Relaxed structures from a DFT study of interstitial Cu at the triple Shockley stacking fault (5,3) on (0001) in SiC (P63mc); 4H polytype

They can include metastable forms, forms that only their symmetry keeps from distorting, and reference structures, such as a clean host or a free molecule. Many lattices were held, and may come from another functional. Learned potentials proposed many of the starting structures, and made any amorphous part.

A periodic cell with the fault and a point defect at one site (144 C, 1 Cu and 144 Si atoms, charge +1), relaxed in r2SCAN:
289
Lattice="9.2277 -5.3276 0 0 10.6552 0 -1.538 -0.8879 30.1988" pbc="T T T"
Si 4.614 -2.664 0.003
Si 7.689 -2.663 0.003
Si 0 0 0.004
Si 3.076 0 0.004
Si 6.152 0 0.004
Si 1.538 2.664 0.004
Si 4.614 2.664 0.004
Si 7.69 2.664 0.003
Si 0 5.328 0.003
Si 3.076 5.328 0.004
Si 6.152 5.328 0.003
Si 1.538 7.992 0.003
C 4.614 -2.664 1.897
C 7.689 -2.663 1.897
C 0 0 1.898
C 3.076 0 1.899
C 6.152 0 1.898
C 1.538 2.664 1.898
C 4.614 2.664 1.899
C 7.69 2.664 1.897
C 0 5.328 1.897
C 3.076 5.328 1.898
C 6.152 5.328 1.897
C 1.538 7.991 1.897
Si 6.152 -3.552 2.514
Si 1.537 -0.889 2.515
Si 4.614 -0.889 2.515
Si 7.69 -0.888 2.515
Si -0.001 1.776 2.515
Si 3.076 1.776 2.515
Si 6.153 1.776 2.515
Si 1.537 4.441 2.515
Si 4.614 4.441 2.515
Si 7.689 4.44 2.515
Si 0 7.104 2.514
Si 3.076 7.104 2.515
C 6.151 -3.552 4.404
C 1.536 -0.89 4.405
C 4.614 -0.89 4.405
C 7.69 -0.888 4.405
C -0.003 1.776 4.405
C 3.075 1.776 4.406
C 6.153 1.776 4.405
C 1.536 4.441 4.405
C 4.614 4.441 4.405
C 7.688 4.439 4.405
C -0.001 7.103 4.404
C 3.075 7.104 4.405
Si 7.686 -4.441 5.028
Si 3.075 -1.776 5.029
Si 6.153 -1.777 5.028
Si 1.534 0.886 5.024
Si 4.616 0.886 5.024
Si 7.691 0.886 5.029
Si -0.001 3.552 5.029
Si 3.075 3.555 5.024
Si 6.151 3.552 5.029
Si 1.537 6.218 5.029
Si 4.613 6.218 5.029
Si -0.003 8.878 5.028
C 7.683 -4.443 6.926
C 3.074 -1.776 6.93
C 6.155 -1.779 6.926
C 1.531 0.884 6.921
C 4.618 0.885 6.921
C 7.693 0.884 6.926
C -0.001 3.551 6.929
C 3.074 3.557 6.921
C 6.15 3.551 6.929
C 1.537 6.221 6.926
C 4.612 6.221 6.926
C -0.007 8.877 6.926
Si 6.15 -3.552 7.549
Si 1.529 -0.893 7.534
Si 4.62 -0.893 7.534
Si 7.69 -0.889 7.549
Si -0.009 1.771 7.534
Si 3.074 1.776 7.507
Si 6.158 1.772 7.534
Si 1.536 4.448 7.534
Si 4.613 4.448 7.534
Si 7.687 4.439 7.549
Si -0.001 7.103 7.549
Si 3.074 7.105 7.549
C 6.151 -3.552 9.444
C 1.517 -0.907 9.432
C 4.633 -0.907 9.431
C 7.689 -0.889 9.446
C -0.028 1.768 9.432
C 3.075 1.776 9.362
C 6.177 1.768 9.431
C 7.688 4.439 9.446
C 1.53 4.466 9.431
C 4.619 4.466 9.431
C -0.001 7.103 9.444
C 3.075 7.103 9.446
Si 3.075 -0.098 10.001
Si 1.452 2.712 10.001
Si 4.698 2.712 10.001
Si 4.617 -2.679 10.076
Si 7.674 -2.661 10.076
Si -0.006 -0.003 10.072
Si 6.156 -0.003 10.072
Si 7.703 2.667 10.076
Si -0.011 5.338 10.076
Si 3.075 5.333 10.072
Si 6.161 5.338 10.076
Si 1.532 7.977 10.076
Cu 3.075 1.776 11.33
C 4.617 -2.668 11.967
C 7.684 -2.665 11.967
C 3.075 -0.074 11.996
C -0.025 -0.014 11.964
C 6.175 -0.014 11.964
C 1.473 2.7 11.996
C 4.677 2.701 11.996
C 7.694 2.663 11.967
C -0.002 5.332 11.967
C 6.153 5.332 11.967
C 3.075 5.355 11.964
C 1.534 7.987 11.967
Si 7.679 -4.435 12.603
Si 3.075 -1.812 12.614
Si 6.152 -1.788 12.603
Si 7.7 0.893 12.603
Si -0.032 3.57 12.614
Si 6.183 3.569 12.613
Si 1.528 6.222 12.603
Si 4.623 6.222 12.603
Si -0.001 8.867 12.603
Si 1.454 0.84 12.671
Si 4.697 0.84 12.671
Si 3.075 3.648 12.671
C 7.69 -4.438 14.488
C 3.076 -1.784 14.494
C 6.15 -1.776 14.487
C 1.532 0.884 14.518
C 4.62 0.884 14.518
C 7.689 0.89 14.487
C -0.007 3.556 14.494
C 3.076 3.559 14.518
C 6.159 3.556 14.494
C 1.537 6.214 14.488
C 4.615 6.214 14.487
C 0.002 8.879 14.487
Si 6.152 -3.552 15.123
Si 1.538 -0.901 15.134
Si 4.614 -0.901 15.134
Si 7.684 -0.885 15.126
Si -0.011 1.783 15.134
Si 3.076 1.776 15.131
Si 6.163 1.783 15.134
Si 1.527 4.446 15.134
Si 4.625 4.446 15.134
Si 7.695 4.443 15.126
Si 0 7.104 15.123
Si 3.076 7.097 15.126
C 6.153 -3.551 17.003
C 1.54 -0.89 17.009
C 4.615 -0.89 17.009
C 7.688 -0.886 17.005
C -0.001 1.779 17.009
C 3.077 1.777 17.006
C 6.156 1.779 17.009
C 1.537 4.442 17.009
C 4.618 4.442 17.009
C 7.694 4.442 17.005
C 0.001 7.104 17.003
C 3.077 7.101 17.005
Si 4.615 -2.666 17.643
Si 7.689 -2.661 17.643
Si 0.002 0.001 17.643
Si 3.077 -0.001 17.643
Si 6.153 0.001 17.643
Si 1.538 2.665 17.643
Si 4.617 2.665 17.643
Si 7.694 2.666 17.643
Si -0.001 5.33 17.643
Si 3.077 5.328 17.643
Si 6.156 5.33 17.643
Si 1.54 7.989 17.643
C 4.615 -2.664 19.528
C 7.69 -2.662 19.527
C 0.002 0.001 19.528
C 3.078 0.001 19.527
C 6.153 0.001 19.528
C 1.539 2.665 19.527
C 4.616 2.665 19.527
C 7.692 2.666 19.528
C 0.001 5.329 19.528
C 3.078 5.328 19.528
C 6.155 5.329 19.528
C 1.54 7.991 19.527
Si 6.153 -3.551 20.156
Si 1.54 -0.887 20.156
Si 4.615 -0.887 20.156
Si 7.691 -0.887 20.156
Si 0.001 1.777 20.156
Si 3.078 1.777 20.155
Si 6.154 1.777 20.156
Si 1.539 4.441 20.156
Si 4.616 4.441 20.156
Si 7.692 4.441 20.156
Si 0.002 7.105 20.156
Si 3.077 7.104 20.156
C 6.152 -3.551 22.037
C 1.539 -0.888 22.036
C 4.614 -0.888 22.036
C 7.69 -0.887 22.037
C 0 1.776 22.036
C 3.076 1.776 22.036
C 6.153 1.777 22.036
C 1.538 4.44 22.036
C 4.615 4.44 22.036
C 7.69 4.44 22.037
C 0 7.104 22.037
C 3.076 7.104 22.037
Si 7.69 -4.439 22.664
Si 3.076 -1.776 22.664
Si 6.152 -1.775 22.664
Si 1.538 0.888 22.664
Si 4.614 0.888 22.664
Si 7.69 0.888 22.664
Si 0 3.552 22.664
Si 3.076 3.552 22.664
Si 6.152 3.552 22.664
Si 1.538 6.216 22.664
Si 4.614 6.216 22.664
Si 0.001 8.88 22.664
C 7.69 -4.439 24.547
C 3.076 -1.776 24.547
C 6.152 -1.776 24.547
C 1.538 0.888 24.546
C 4.614 0.888 24.546
C 7.69 0.888 24.547
C 0 3.552 24.547
C 3.076 3.552 24.546
C 6.152 3.552 24.547
C 1.538 6.216 24.547
C 4.614 6.216 24.547
C 0 8.88 24.547
Si 4.614 -2.663 25.177
Si 7.69 -2.663 25.177
Si 0 0.001 25.177
Si 3.076 0.001 25.177
Si 6.152 0 25.177
Si 1.538 2.664 25.177
Si 4.614 2.664 25.177
Si 7.69 2.664 25.177
Si 0 5.328 25.177
Si 3.076 5.328 25.177
Si 6.152 5.328 25.177
Si 1.538 7.992 25.177
C 4.614 -2.663 27.068
C 7.69 -2.664 27.068
C 0 0 27.068
C 3.076 0 27.068
C 6.152 0 27.068
C 1.538 2.664 27.068
C 4.614 2.664 27.068
C 7.69 2.664 27.068
C 0 5.328 27.068
C 3.076 5.328 27.068
C 6.152 5.328 27.067
C 1.538 7.992 27.068
Si 7.69 -4.439 27.689
Si 3.076 -1.775 27.689
Si 6.152 -1.776 27.689
Si 1.538 0.888 27.69
Si 4.614 0.888 27.689
Si 7.69 0.888 27.689
Si 0 3.552 27.689
Si 3.076 3.552 27.689
Si 6.152 3.552 27.689
Si 1.538 6.216 27.689
Si 4.614 6.216 27.689
Si 0 8.88 27.689
C 7.69 -4.439 29.576
C 3.076 -1.775 29.576
C 6.151 -1.775 29.575
C 1.538 0.888 29.576
C 4.614 0.888 29.576
C 7.69 0.888 29.575
C 0 3.552 29.576
C 3.076 3.552 29.576
C 6.152 3.552 29.575
C 1.538 6.216 29.575
C 4.614 6.216 29.575
C 0 8.88 29.576
